Relaxed surfaces of N5RbHf2Al2 (P-3m1)

Miller indices refer to the conventional cell with roughly a = 3.2 Å, c = 14.4 Å. A slab's termination, or an adsorbate's site, needn't be the most stable one. Unless it was free, the lattice is the bulk crystal's, which may come from another functional.

A (0001) slab (4 Al, 4 Hf, 10 N and 2 Rb atoms), relaxed in r2SCAN+rVV10:
20
Lattice="3.2255 0 0 0 5.5868 0 0 0 30.1971" pbc="T T F"
Rb 0 5.503 8.213
N 1.613 0.909 10.32
N 0 3.744 10.406
Al 0 1.883 10.78
Al 1.613 4.635 10.87
N 0 1.856 12.743
N 1.613 4.661 12.781
Hf 1.613 0.938 13.672
Hf 0 3.716 13.667
N 0 0.004 15.106
N 1.613 2.789 15.091
Hf 0 1.856 16.525
Hf 1.613 4.664 16.53
N 0 3.719 17.416
N 1.613 0.938 17.454
Al 0 3.745 19.327
Al 1.613 0.91 19.417
N 1.613 4.636 19.791
N 0 1.885 19.878
Rb 1.613 2.877 21.984

A (01-11) slab (16 Al, 16 Hf, 40 N and 8 Rb atoms), relaxed in r2SCAN+rVV10 with the first 30 atoms held:
80
Lattice="6.4511 0 0 -1.6128 14.5674 0 0 0 26.8835" pbc="T T F"
Hf 1.613 13.522 11.431
Hf 4.838 13.522 11.431
N 1.613 0.536 12.071
N 4.838 0.536 12.071
N 0 5.391 12.071
N 3.226 5.391 12.071
N 1.613 10.248 12.071
N 4.838 10.248 12.071
Hf 0 2.116 12.711
Hf 3.226 2.116 12.711
Al 1.613 5.085 13.08
Al 4.838 5.085 13.08
Rb 0 8.087 13.442
Rb 3.226 8.087 13.442
N 1.613 12.987 13.433
N 4.838 12.987 13.433
N 1.613 3.187 13.45
N 4.838 3.187 13.45
Al 1.613 11.089 13.804
Al 4.838 11.089 13.804
Hf 0 14.058 14.173
Hf 3.226 14.058 14.173
N 0 1.071 14.813
N 3.226 1.071 14.813
N 1.613 5.927 14.813
N 4.838 5.927 14.813
N 0 10.783 14.812
N 3.226 10.783 14.812
Hf 1.613 2.652 15.452
Hf 4.838 2.652 15.452
Rb -0.197 4.453 7.154
N 1.598 12.096 7.932
N 4.856 12.087 7.94
Hf 3.228 13.101 8.647
Al 1.604 10.478 8.738
Al 4.848 10.463 8.734
Hf 0.001 13.183 8.674
N -0.005 0.133 9.302
N 3.232 0.119 9.329
N 4.86 4.773 9.422
N 0.005 9.803 9.372
N 3.222 9.831 9.362
N 1.588 4.071 9.454
Hf 1.614 1.947 9.868
Rb 1.624 7.24 9.915
Hf 4.834 1.407 10.052
Al 3.297 4.431 10.344
Al -0.075 4.428 10.417
Rb 4.837 7.439 10.369
N -0.001 12.471 10.614
N 3.227 12.464 10.622
N -0.097 2.583 10.787
N 3.323 2.594 10.773
Al 0.003 10.573 11.156
Al 3.223 10.575 11.156
Al 0.003 5.599 15.728
Al 3.222 5.602 15.727
N -0.097 13.58 16.11
N 3.322 13.591 16.096
N -0.001 3.711 16.262
N 3.226 3.703 16.27
Rb 4.839 8.736 16.515
Al -0.072 11.743 16.54
Al 3.301 11.746 16.467
Hf 0.004 0.2 16.831
Rb 1.601 8.934 16.968
Hf 1.611 14.228 17.016
N 1.638 12.103 17.429
N 0.003 6.344 17.522
N 3.221 6.371 17.512
N 4.817 11.401 17.461
N 1.606 1.488 17.554
N 4.844 1.474 17.581
Al 1.621 5.696 18.145
Al 4.828 5.712 18.149
Hf 3.225 2.991 18.21
Hf -0.003 3.073 18.237
N 4.821 4.088 18.944
N 1.628 4.079 18.951
Rb 3.423 11.721 19.73

A (10-10) slab (8 Al, 8 Hf, 20 N and 4 Rb atoms), relaxed in r2SCAN+rVV10 with the first 20 atoms held:
40
Lattice="3.2255 0 0 0 14.2971 0 0 0 28.0047" pbc="T T F"
N 1.613 2.338 11.675
Al 1.613 4.272 11.675
N 1.613 9.532 11.675
Hf 1.613 12.868 11.675
N 0 0 12.606
Rb 0 7.149 12.606
Hf 1.613 1.429 13.537
N 1.613 4.765 13.537
Al 1.613 10.025 13.537
N 1.613 11.959 13.537
N 0 2.338 14.468
Al 0 4.272 14.468
N 0 9.532 14.468
Hf 0 12.868 14.468
N 1.613 0 15.399
Rb 1.613 7.149 15.399
Hf 0 1.429 16.33
N 0 4.765 16.33
Al 0 10.025 16.33
N 0 11.959 16.33
N 1.613 12.018 8.022
Al 1.613 10.246 8.473
Hf 0 12.918 8.895
N 0 9.525 8.965
Rb 1.613 6.401 9.16
N 1.613 0.071 9.881
N 0 11.959 10.708
Hf 0 1.384 10.793
N 0 4.717 10.835
Al 0 9.963 10.844
Al 1.613 4.334 17.161
N 1.613 9.58 17.17
Hf 1.613 12.913 17.212
N 1.613 2.338 17.297
N 0 14.227 18.124
Rb 0 7.897 18.845
N 1.613 4.772 19.039
Hf 1.613 1.379 19.11
Al 0 4.051 19.532
N 0 2.279 19.982

A (11-22) slab (14 Al, 14 Hf, 35 N and 7 Rb atoms), relaxed in r2SCAN+rVV10 with the first 28 atoms held:
70
Lattice="5.5868 0 0 0 14.6564 0 0 0 27.4367" pbc="T T F"
N 1.862 3.229 11.621
N 4.656 10.601 11.631
Hf 0.931 11.488 11.831
Rb 0 5.554 12.145
N 2.793 12.882 12.145
Hf 4.656 14.275 12.46
N 0.931 0.506 12.66
N 3.725 7.878 12.67
Al 1.862 8.36 12.778
Al 0.931 2.392 13.085
N 4.656 2.874 13.194
N 1.862 10.246 13.204
Hf 3.725 11.133 13.404
Rb 2.793 5.199 13.718
N 0 12.527 13.718
Hf 1.862 13.92 14.033
N 3.725 0.151 14.233
N 0.931 7.524 14.243
Al 4.656 8.005 14.351
Al 3.725 2.037 14.658
N 1.862 2.519 14.767
N 4.656 9.892 14.777
Hf 0.931 10.778 14.977
Rb 0 4.844 15.292
N 2.793 12.172 15.292
Hf 4.656 13.566 15.606
N 3.725 7.169 15.816
N 0.931 14.452 15.806
N 1.046 9.261 8.138
Rb 5.418 6.1 8.355
Hf 1.164 11.3 8.351
N 4.765 11.236 8.461
Al 4.852 9.419 8.585
N 2.919 13.557 9.131
Hf 4.594 0.174 9.416
N 0.792 1.208 9.437
N 3.784 8.398 9.598
Al 1.988 8.962 9.788
N 1.947 10.86 10.112
N 4.68 3.76 10.201
Hf 3.773 11.97 10.181
Al 0.626 2.813 10.296
Rb 2.701 5.733 10.259
N 5.514 13.318 10.593
Hf 1.806 14.595 10.696
N 3.709 0.899 11.03
N 0.949 8.166 11.109
Al 4.706 8.675 11.311
Al 3.709 2.777 11.515
Al 1.878 7.62 15.922
Al 0.88 1.722 16.125
N 4.638 2.231 16.328
N 1.877 9.498 16.406
Hf 3.78 10.459 16.74
N 0.073 11.736 16.844
Al 4.961 7.584 17.141
Rb 2.886 4.664 17.178
N 0.907 6.638 17.236
Hf 1.814 13.083 17.255
N 3.639 14.194 17.325
Al 3.599 1.436 17.649
N 1.803 1.999 17.839
N 4.794 9.189 18
Hf 0.992 10.224 18.02
N 2.668 11.497 18.306
Al 0.735 0.979 18.852
N 0.821 13.817 18.975
Rb 0.169 4.297 19.082
Hf 4.423 13.754 19.085
N 4.541 1.136 19.298

A (10-11) slab (8 Al, 8 Hf, 20 N and 4 Rb atoms), relaxed in r2SCAN+rVV10 with the first 17 atoms held:
40
Lattice="3.2255 0 0 1.6128 14.5674 0 0 0 29.4183" pbc="T T F"
N 1.613 3.427 12.424
N 3.226 0.866 12.873
Al 3.226 2.764 13.244
N 3.226 12.961 13.338
Al 1.613 8.589 13.433
N 1.613 10.488 13.804
N 3.226 7.927 14.252
Hf 1.613 14.184 14.526
Rb 1.613 5.409 14.709
Hf 3.226 11.201 14.892
N 3.226 2.891 15.166
N 1.613 0.33 15.614
Al 1.613 2.228 15.985
N 1.613 12.425 16.08
Al 3.226 8.054 16.175
N 3.226 9.952 16.546
N 1.613 7.391 16.994
N 1.613 11.646 8.338
Al 1.613 9.805 8.467
N 3.226 9.1 8.881
Hf 3.226 12.295 9.378
N 1.613 13.533 10.684
Al 3.226 9.045 10.772
N 3.226 11.042 11.003
Rb 3.226 5.476 11.127
N 1.613 8.563 11.556
Hf 3.226 14.561 11.833
Hf 1.613 11.656 12.101
Hf 3.226 13.634 17.252
Hf 1.613 10.667 17.587
Rb 3.226 5.289 17.827
N 1.613 2.299 17.929
N 1.613 14.298 18.429
Al 3.226 1.689 18.616
N 3.226 11.776 18.747
Hf 1.613 12.924 19.963
N 3.226 1.726 20.608
Al 1.613 0.833 20.907
Rb 1.613 4.045 20.972
N 3.226 13.615 21.036

A (10-11) slab (16 Al, 16 Hf, 40 N and 8 Rb atoms), relaxed in r2SCAN+rVV10:
80
Lattice="3.2255 0 0 0 29.1349 0 0 0 26.8662" pbc="T T F"
N 0 29.085 8.209
N 1.613 26.301 8.403
N 0 12.015 8.522
Rb 0 6.65 8.622
Rb 1.613 21.219 8.554
Al 1.613 24.545 8.634
Al 0 10.208 8.655
N 1.613 9.381 9.006
N 0 23.691 9.001
Hf 1.613 0.901 9.059
Hf 0 17.047 9.073
Hf 0 27.273 9.165
Hf 1.613 12.732 9.565
N 0 18.86 9.902
N 1.613 4.624 9.983
N 0 1.985 10.131
N 1.613 16.555 10.119
Al 0 3.822 10.609
N 1.613 28.607 10.687
N 0 13.938 10.776
Al 1.613 18.414 10.872
Al 0 24.165 10.922
Al 1.613 9.543 10.952
N 0 26.067 11.114
N 1.613 11.472 11.171
N 1.613 23.52 11.636
N 0 8.956 11.683
Hf 0 0.753 11.759
Hf 1.613 15.05 11.889
Rb 1.613 6.485 11.994
Rb 0 21.163 11.961
Hf 1.613 26.879 12.121
Hf 0 12.201 12.314
N 0 3.952 12.529
N 1.613 18.578 12.651
N 1.613 1.436 12.905
N 0 15.946 12.94
Al 1.613 3.32 13.281
N 1.613 13.475 13.422
Al 0 17.79 13.375
N 0 28.085 13.445
Al 1.613 23.769 13.491
Al 0 9.105 13.585
N 1.613 25.614 13.926
N 0 10.988 13.961
N 0 22.982 14.216
N 1.613 8.473 14.338
Hf 1.613 0.223 14.552
Hf 0 14.681 14.745
Rb 0 5.94 14.872
Rb 1.613 20.396 14.905
Hf 0 26.51 14.978
Hf 1.613 11.672 15.107
N 1.613 3.469 15.183
N 0 18.04 15.23
N 0 0.953 15.696
N 1.613 15.493 15.752
Al 0 2.881 15.914
Al 1.613 17.395 15.944
Al 0 23.146 15.994
N 1.613 27.622 16.09
N 0 12.953 16.18
Al 1.613 8.603 16.257
N 1.613 10.44 16.735
N 0 25.005 16.747
N 0 7.801 16.883
N 1.613 22.7 16.964
Hf 0 28.828 17.301
Hf 1.613 14.287 17.701
Hf 0 11.523 17.807
Hf 1.613 24.513 17.793
N 0 3.044 17.86
N 1.613 17.868 17.865
Al 1.613 2.217 18.211
Rb 1.613 5.775 18.244
Al 0 17.015 18.233
N 1.613 0.41 18.344
Rb 0 20.341 18.313
N 0 15.259 18.464
N 1.613 12.475 18.657
